Relaxed structures: amorphous Mg38Al31Si31 oxide

A learned potential made each cell by melting and quenching, and DFT then relaxed it at 0 K.

A cell of the glass, with its volume free (Al12Mg15O57Si12), relaxed in r2SCAN+rVV10:
96
Lattice="10.43 0 0 0 10.43 0 0 0 10.43" pbc="T T T"
O 9.583 4.482 0.117
Si 10.304 1.015 0.236
O 0.917 6.37 0.274
Mg 5.811 7.391 0.255
O 5 1.059 0.511
O 4.812 5.705 0.714
O 7.602 6.632 0.774
O 7.318 0.76 1.204
O 9.755 2.114 1.324
Si 1.552 9.455 1.322
O 0.037 10.117 1.281
Mg 2.572 1.977 1.511
O 4.761 8.358 1.494
Mg 5.992 4.436 1.604
Si 1.271 6.528 1.875
Mg 9.749 4.126 1.999
Al 5.584 1.657 2.08
O 4.456 3.095 2.107
O 2.786 6.171 2.068
O 2.597 10.402 2.085
O 1.069 8.144 2.23
Al 4.386 6.847 2.325
Al 8.452 1.57 2.418
Si 7.566 6.478 2.472
O 6.96 2.756 2.58
O 8.005 4.883 2.576
O 0.309 5.659 2.845
O 6 6.241 2.833
Mg 4.202 9.529 2.941
Mg 9.712 8.965 3.008
O 2.014 2.984 3.083
O 8.462 7.573 3.139
O 5.277 0.659 3.486
O 8.925 0.327 3.599
O 9.208 3.053 3.598
Al 3.552 3.615 3.589
O 3.997 7.794 3.935
Si 7.671 3.618 3.95
Mg 0.576 2.98 4.287
O 3.751 5.232 4.252
Al 5.617 1.627 4.932
O 4.493 2.962 4.934
Mg 0.217 6.148 4.862
O 10.427 9.199 4.943
O 7.244 2.322 4.954
O 7.149 4.778 4.968
Si 3.441 6.665 4.963
Si 9.659 0.206 5.083
O 0.456 1.314 5.211
O 1.916 7.044 5.35
O 0.68 4.376 5.59
O 2.976 0.131 5.844
Mg 5.286 4.614 5.756
Mg 1.603 8.83 6.131
O 9.195 6.459 6.17
O 4.369 6.422 6.322
O 8.758 0.351 6.405
O 5.72 1.039 6.549
Al 1.649 1.115 6.492
Mg 8.086 4.833 6.729
Mg 7.644 1.91 6.898
Al 4.342 0.11 6.979
O 9.277 3.304 7.143
Si 0.396 3.827 7.088
O 5.188 8.993 7.178
O 1.578 2.656 7.373
O 6.445 3.864 7.437
Si 9.025 7.177 7.588
O 7.904 8.443 7.63
O 0.991 10.331 7.589
O 2.738 8.454 7.834
Al 4.114 7.283 7.855
Mg 9.539 9.903 7.998
O 0.678 4.97 8.217
O 10.307 7.955 8.161
Si 6.399 8.666 8.193
O 3.492 0.688 8.43
O 8.323 5.998 8.476
O 5.724 7.293 8.767
Al 2.253 9.934 8.788
Si 6.068 3.38 8.937
O 3.212 6.194 8.93
Mg 2.743 2.437 9.023
Mg 1.544 7.288 9.045
O 6.663 1.827 9.056
O 4.471 3.552 9.206
O 9.333 0.636 9.485
O 6.522 9.673 9.481
Al 0.739 4.772 9.934
O 6.84 4.179 10.138
Al 3.67 4.966 10.067
Al 8.162 5.357 10.085
Si 6.432 0.688 10.247
O 1.923 8.992 10.238
O 1.455 1.329 10.269
O 2.222 3.915 10.377

A cell of the glass, with its volume free (Al12Mg15O59Si13), relaxed in r2SCAN+rVV10:
99
Lattice="10.5681 0 0 0 10.5681 0 0 0 10.5681" pbc="T T T"
Mg 8.294 2.393 0.569
Si 9.157 5.178 0.604
Mg 10.207 9.992 0.569
O 5.77 0.291 0.687
O 10.374 6.171 0.841
O 0.419 1.118 0.859
Al 4.308 1.33 0.899
O 5.689 7.285 0.894
Mg 3.229 4.42 1.048
O 4.806 3.026 1.194
O 1.916 3.067 1.246
Mg 3.6 7.369 1.241
O 1.785 8.272 1.186
O 2.942 0.757 1.895
Si 1.516 1.662 1.89
O 8.511 4.662 2.047
Si 6.485 0.422 2.194
O 7.393 1.756 2.195
O 10.262 9.108 2.321
O 3.114 5.744 2.4
O 4.365 8.858 2.399
O 7.667 7.082 2.595
Al 5.981 8.023 2.577
O 7.093 9.555 2.58
Si 1.173 8.532 2.678
Mg 5.812 3.034 2.902
O 5.171 0.893 3.084
Si 7.833 5.599 3.19
Mg 8.701 8.618 3.243
Al 3.622 10.141 3.32
O 0.91 1.631 3.376
O 0.766 4.673 3.585
Si 2.017 5.7 3.582
O 1.254 7.176 3.597
O 6.589 4.678 3.707
O 1.935 9.587 3.66
O 5.701 7.38 4.152
O 8.744 5.759 4.555
Si 0.335 1.979 4.818
O 9.598 3.039 4.801
O 4.92 3.135 4.837
Al 10.159 4.732 4.851
O 2.798 5.364 4.978
O 9.201 8.71 5.074
O 4.093 10.391 5.108
Mg 5.4 1.254 5.151
O 7.284 0.916 5.318
Al 6.09 4.347 5.408
O 10.094 0.807 5.61
Mg 0.419 9.353 5.597
O 1.488 2.607 5.731
Al 8.458 2.086 5.845
Mg 3.188 3.558 5.782
Al 5.502 7.497 5.823
Mg 8.329 7.187 5.918
Mg 7.95 9.844 6.054
O 7.326 3.452 6.321
Mg 2.601 6.74 6.26
O 3.889 8.139 6.31
O 5.555 5.746 6.355
O 10.534 5.157 6.484
O 0.904 7.601 6.547
O 6.85 8.326 6.506
Si 3.453 9.705 6.468
O 1.92 10.151 6.585
O 3.641 1.961 7.086
Mg 1.678 1.442 7.291
Si 0.101 6.477 7.383
O 8.612 1.961 7.699
O 3.248 5.67 7.741
O 9.167 7.057 7.721
O 8.98 9.935 7.86
O 4.137 10.151 7.916
O 6.133 1.112 8.08
Al 6.995 2.789 8.05
O 5.463 3.71 8.097
Al 4.985 5.407 8.104
Si 4.496 1.156 8.173
Si 9.397 0.809 8.564
O 0.354 1.254 8.698
O 0.881 6.202 8.782
Al 8.982 8.41 8.828
O 5.867 6.637 8.907
O 1.831 3.782 9.04
Si 2.438 5.252 9.123
Mg 6.82 10.415 9.62
O 4.155 1.701 9.698
O 7.465 8.503 9.782
O 6.92 2.918 9.873
Al 5.197 3.342 9.93
O 4.126 4.733 9.867
O 10.373 8.52 9.869
O 8.679 0.62 10.053
Mg 0.667 2.778 10.14
Si 6.702 7.053 10.192
O 7.915 5.974 10.424
O 2.477 6.303 10.427
O 9.56 3.752 10.505
Al 0.874 7.188 10.487

A cell of the glass, with its volume free (Al12Mg15O57Si12), relaxed in r2SCAN+rVV10:
96
Lattice="10.342 0 0 0 10.342 0 0 0 10.342" pbc="T T T"
Mg 6.832 1.453 0.029
Al 9.007 7.439 0.033
O 3.657 7.68 0.122
Mg 9.801 1.699 0.17
O 7.654 3.338 0.343
O 4.776 4.773 0.289
O 0.302 8.042 0.384
O 2.374 2.384 0.766
Al 3.551 6.021 0.798
Al 4.68 8.945 0.778
Si 0.289 9.637 0.778
Mg 0.37 5.099 0.926
O 3.561 10.322 1.009
O 9.128 10.22 1.12
Mg 6.345 4.197 1.44
O 8.115 7.589 1.52
O 6.657 1.067 1.932
O 10.265 2.279 2.004
Mg 7.404 9.498 1.998
Si 1.536 2.632 2.111
O 1.103 9.937 2.145
O 5.529 8.705 2.298
O 9.381 5.364 2.351
O 1.415 4.21 2.465
O 3.696 5.981 2.507
Al 2.744 0.14 2.714
O 6.798 5.597 2.689
Si 8.175 6.405 2.657
O 5.367 3.266 2.872
Mg 9.857 0.574 3.021
Si 5.709 1.707 3.072
O 4.487 0.674 3.415
O 1.999 1.693 3.378
Mg 9.867 3.807 3.447
Mg 5.133 5.267 3.642
Mg 2.283 5.467 3.689
O 8.462 9.711 3.651
O 3.039 9.062 3.799
Al 4.818 9.231 3.805
O 8.536 7.139 4.077
O 9.394 1.97 4.447
O 6.607 1.592 4.479
Si 9.131 8.612 4.597
O 0.326 9.018 4.788
O 1.374 6.648 5.019
Si 7.937 2.248 5.08
O 0.609 4.138 5.077
O 3.677 5.157 5.106
O 5.58 6.783 5.086
O 6.053 9.276 5.056
O 7.857 3.859 5.238
Al 2.005 8.614 5.289
Mg 1.001 2.132 5.489
Si 4.179 6.52 5.911
Si 0.797 5.483 6.006
Al 6.772 7.813 5.965
O 3.406 7.88 6.081
O 8.431 8.535 6.08
O 2.225 10.273 6.203
Al 6.28 0.144 6.31
O 2.74 2.407 6.296
O 7.751 1.397 6.55
Al 8.271 4.902 6.579
O 9.67 5.936 6.569
O 4.867 0.958 6.733
Mg 3.354 4.141 6.814
Si 3.277 1.005 6.894
O 7.179 6.227 7.007
O 10.322 1.518 7.216
O 1.666 5.077 7.297
O 4.419 5.893 7.392
Mg 9.53 7.722 7.491
O 6.367 9.013 7.464
Si 8.862 1.911 7.734
O 8.63 3.599 7.812
O 0.933 8.302 7.934
Mg 1.101 10.242 8.009
Al 5.934 5.839 8.219
O 2.935 0.766 8.501
O 6.046 4.121 8.517
O 3.416 3.554 8.678
Mg 1.645 4.191 9.042
Si 6.733 8.569 9.002
O 8.377 1.296 9.111
O 8.37 8.421 9.055
Si 4.802 3.626 9.45
O 6.165 7.105 9.363
Mg 1.892 7.491 9.415
Al 8.742 4.133 9.595
O 9.145 5.821 9.809
O 0.774 0.258 9.925
O 0.024 3.528 9.913
O 4.988 2.108 10.044
Al 3.341 1.277 10.145
O 6.113 9.597 10.116
O 1.987 5.677 10.315

A cell of the glass, with its volume free (Al12Mg15O57Si12), relaxed in r2SCAN+rVV10:
96
Lattice="10.4861 0 0 0 10.4861 0 0 0 10.4861" pbc="T T T"
Mg 5.439 6.046 0.047
O 6.195 9.899 0.022
O 7.355 6.622 0.111
Mg 7.621 8.558 0.219
Mg 4.522 3.079 0.285
O 3.196 9.612 0.446
O 6.319 4.033 0.496
O 9.248 9.764 0.59
Si 3.061 7.985 0.694
Si 7.761 3.478 0.835
Mg 0.089 8.136 0.772
O 8.023 1.875 0.936
O 4.559 7.492 1.14
O 4.634 0.985 1.457
Al 1.829 4.05 1.513
O 0.292 3.083 1.709
O 1.796 8.03 1.742
O 3.255 3.186 1.791
Mg 7.803 6.168 1.979
Mg 5.617 8.904 2.236
Mg 8.393 0.378 2.29
O 8.316 4.152 2.308
O 7.51 8.212 2.328
Mg 2.894 0.146 2.362
O 9.789 7.122 2.462
O 1.805 5.193 2.814
Si 5.454 1.226 2.891
O 5.966 2.753 2.918
O 6.566 0.091 3.008
Al 9.649 3.192 3.043
O 6.353 5.836 3.252
Mg 1.296 7.022 3.321
Si 8.842 8.2 3.297
O 4.02 9.33 3.307
O 9.56 9.64 3.372
Mg 4.142 3.351 3.475
O 1.674 0.753 3.899
O 8.721 1.917 3.911
O 4.257 1.371 4.045
Mg 6.945 3.98 3.988
O 3.986 6.945 4.175
O 10.479 3.886 4.408
Al 1.619 4.447 4.366
Si 5.296 6.066 4.433
O 1.86 8.462 4.586
Si 3.495 8.483 4.583
Mg 0.546 9.878 4.584
O 4.857 4.556 4.833
O 8.623 7.624 4.78
O 2.662 3.229 5.037
Al 2.78 1.427 5.059
O 8.203 4.831 5.265
O 1.623 5.888 5.314
Si 8.422 1.664 5.534
Al 7.946 6.471 5.839
O 6.12 6.623 5.759
O 8.576 0.095 5.89
O 6.937 2.341 5.868
Al 9.621 4.101 5.968
O 4.182 8.844 5.98
O 9.449 2.468 6.459
Mg 3.835 4.03 6.516
O 2.584 0.908 6.766
Si 1.316 5.894 6.89
O 4.638 2.159 7.027
O 10.405 5.108 7.138
O 9.516 8.559 7.231
O 6.838 9.094 7.213
Si 8.313 9.671 7.239
Si 6.168 2.754 7.296
O 5.71 4.331 7.357
Al 5.129 8.714 7.434
Al 6.075 6.033 7.498
O 1.262 7.375 7.491
O 7.813 6.197 7.588
O 2.533 5.094 7.655
Si 3.745 1.034 7.895
O 5.124 7.179 8.334
O 4.466 10.103 8.346
Si 0.144 8.13 8.377
O 8.609 0.019 8.61
O 6.763 2.189 8.621
O 0.717 9.413 9.155
Mg 8.625 5.843 9.312
Al 2.627 5.412 9.443
O 3.795 1.591 9.457
O 9.967 7.22 9.557
Al 10.057 0.119 9.689
O 0.148 1.702 9.723
Mg 7.338 0.881 9.832
O 4.104 4.773 9.946
O 2.493 7.064 9.971
Al 4.53 0.06 10.283
O 8.918 4.08 10.25
O 1.35 4.423 10.304
Al 10.477 3.232 10.383

A cell of the glass, with its volume free (Al12Mg15O57Si12), relaxed in r2SCAN+rVV10:
96
Lattice="10.3144 0 0 0 10.3144 0 0 0 10.3144" pbc="T T T"
Si 6.089 10.017 0.318
O 6.549 1.335 0.437
O 4.473 9.866 0.397
O 9.151 1.456 0.529
O 2.153 3.859 0.643
Si 3.694 3.249 0.652
O 4.845 4.431 0.906
Si 4.798 6.065 0.868
Mg 10.056 6.396 0.937
O 3.235 6.389 1.075
O 1.361 0.754 1.339
O 6.873 9.106 1.392
O 3.987 2.168 1.847
Mg 3.196 0.094 1.93
Mg 5.962 2.321 2.099
O 5.798 6.522 2.051
O 8.615 6.913 2.177
O 0.938 5.944 2.283
Si 2.315 6.722 2.345
O 2.506 8.342 2.533
O 9.73 9.403 2.669
Al 0.44 0.486 2.825
Mg 7.327 5.547 2.783
O 7.01 3.657 3.047
Mg 6.155 8.231 2.954
Si 9.15 8.045 3.265
O 4.604 9.517 3.298
O 6.415 1.051 3.601
O 9.762 1.648 3.742
O 2.913 6.289 3.819
O 1.905 0.392 3.856
Al 3.591 8.001 3.981
O 7.768 8.42 4.111
O 10.212 7.335 4.274
Si 5.285 0.222 4.39
Mg 1.079 5.517 4.425
Mg 8.143 0.832 4.561
Si 6.63 3.715 4.626
O 5.084 7.416 4.748
Al 10.312 2.935 4.799
O 5.044 3.876 4.838
O 9.601 4.553 4.789
Mg 3.413 2.89 4.911
O 1.626 3.531 4.924
O 7.078 5.286 5.03
O 4.165 1.095 5.128
Si 1.942 10.034 5.329
O 3.046 8.833 5.439
O 7.497 2.656 5.543
O 0.465 9.338 5.526
O 5.934 9.651 5.603
Mg 5.066 5.689 5.758
Al 8.612 5.417 5.926
Al 7.501 8.477 5.908
Si 0.074 7.721 5.99
O 1.141 6.523 6.202
O 8.779 7.148 6.192
O 8.266 10.067 6.346
Al 4.723 8.352 6.425
O 10.014 2.193 6.458
O 2.058 0.695 6.63
O 3.428 2.827 6.934
Al 3.932 1.014 6.979
Mg 10.095 0.145 7.134
Al 8.429 2.709 7.058
O 6.398 7.7 7.08
Mg 1.529 2.916 7.192
O 4.127 6.841 7.237
O 5.536 1.711 7.519
O 8.61 4.439 7.453
Mg 6.679 0.194 7.618
O 10.279 8.336 7.591
O 4.303 9.663 7.632
O 5.643 4.763 7.68
Mg 2.305 6.441 7.75
Al 4.803 3.24 7.994
O 1.802 4.679 8.341
Al 5.921 6.427 8.302
O 8.09 1.649 8.416
O 2.038 7.92 9.13
Si 0.557 8.564 9.076
O 0.491 10.205 9.054
O 0.788 2.533 9.169
Al 8.434 4.875 9.188
O 7.532 6.345 9.275
Mg 3.879 8.613 9.276
O 6.79 9.493 9.262
O 4.041 2.757 9.496
Si 1.161 4.05 9.667
O 5.034 6.895 9.786
Si 7.902 2.012 10.022
O 10.073 4.896 9.997
O 7.657 3.599 10.087
Al 0.441 1.162 10.243
O 9.852 7.974 10.178
Mg 7.861 8.077 10.243

A cell of the glass, with its volume free (Al14Mg15O60Si12), relaxed in r2SCAN+rVV10:
101
Lattice="10.693 0 0 0 10.693 0 0 0 10.693" pbc="T T T"
O 4.668 3.871 0.002
O 10.464 6.18 0.113
O 5.193 1.294 0.215
O 2.636 2.464 0.317
O 6.744 5.144 0.372
O 1.443 8.365 0.361
Mg 7.544 9.661 0.423
Mg 2.756 4.427 0.519
O 0.222 1.234 0.767
Si 9.298 1.462 1.028
O 9.248 8.799 0.991
Si 2.45 9.456 0.962
O 9.031 3.047 1.223
O 6.462 7.949 1.191
O 3.867 8.777 1.357
Al 5.577 4.241 1.545
Al 7.142 6.385 1.544
Mg 1.104 6.887 1.504
Mg 9.969 4.702 1.731
O 1.352 4.981 1.834
Al 5.544 1.192 1.872
O 8.747 6.474 2.18
O 6.468 10.458 2.242
O 3.878 4.344 2.328
O 1.92 10.139 2.349
Si 9.273 8.023 2.41
O 8.898 0.795 2.473
O 6.163 2.761 2.473
Mg 5.376 8.787 2.721
O 3.981 1.246 2.759
O 6.228 5.474 2.766
O 0.083 7.77 2.967
Mg 8.363 2.692 3.186
Al 2.517 5.062 3.155
Si 2.794 0.298 3.389
O 9.725 3.988 3.608
O 2.366 6.763 3.588
O 8.395 8.777 3.554
Al 7.785 10.491 3.552
Mg 4.545 2.89 3.825
O 3.76 9.867 4.19
O 1.846 1.21 4.259
O 5.199 7.503 4.332
Al 5.648 5.804 4.384
Al 0.846 7.28 4.476
O 1.889 4.283 4.586
O 7.954 1.259 4.668
Mg 3.336 7.97 4.831
O 6.53 9.804 4.781
Al 0.102 4.354 4.87
O 4.523 4.573 4.883
O 5.333 1.52 5.189
O 10.63 6.054 5.337
Al 5.036 10.449 5.257
Mg 7.074 8.024 5.373
O 7.045 3.403 5.616
O 6.934 5.936 5.628
O 1.574 8.346 5.603
Si 6.9 1.796 5.753
Al 1.551 1.85 5.83
Al 3.128 4.326 5.939
O 3.083 2.606 6.24
O 0.257 3.098 6.158
Si 7.24 4.668 6.626
O 1.029 0.462 6.765
O 8.441 7.982 6.836
O 4.362 10.296 6.876
O 8.83 4.624 7.044
O 3.048 5.603 7.041
Mg 9.692 6.498 6.981
Mg 4.548 1.627 7.18
O 6.737 1.302 7.269
O 5.968 8.314 7.321
Mg 1.332 8.816 7.441
Al 9.996 3.372 7.634
O 6.333 4.546 7.944
O 9.546 1.639 7.985
O 3.256 8.177 7.989
Si 4.643 9.106 7.989
Si 0.209 0.664 8.139
Si 7.458 8.155 8.127
O 0.271 7.099 8.418
Al 3.319 6.411 8.512
Mg 7.901 0.678 8.721
O 0.058 9.859 8.704
O 3.933 2.235 8.753
O 0.069 4.405 8.786
O 7.477 6.81 9.014
O 1.117 1.65 9.057
O 7.829 9.412 9.063
Al 6.281 5.551 9.387
Si 0.532 5.801 9.429
O 5.055 9.523 9.447
O 4.763 6.456 9.505
O 2.168 5.735 9.741
Mg 10.365 8.457 10.074
Si 4.206 2.366 10.261
O 8.348 0.773 10.607
Si 1.552 1.32 10.569
Mg 4.962 8.046 10.635
O 2.455 10.668 10.573
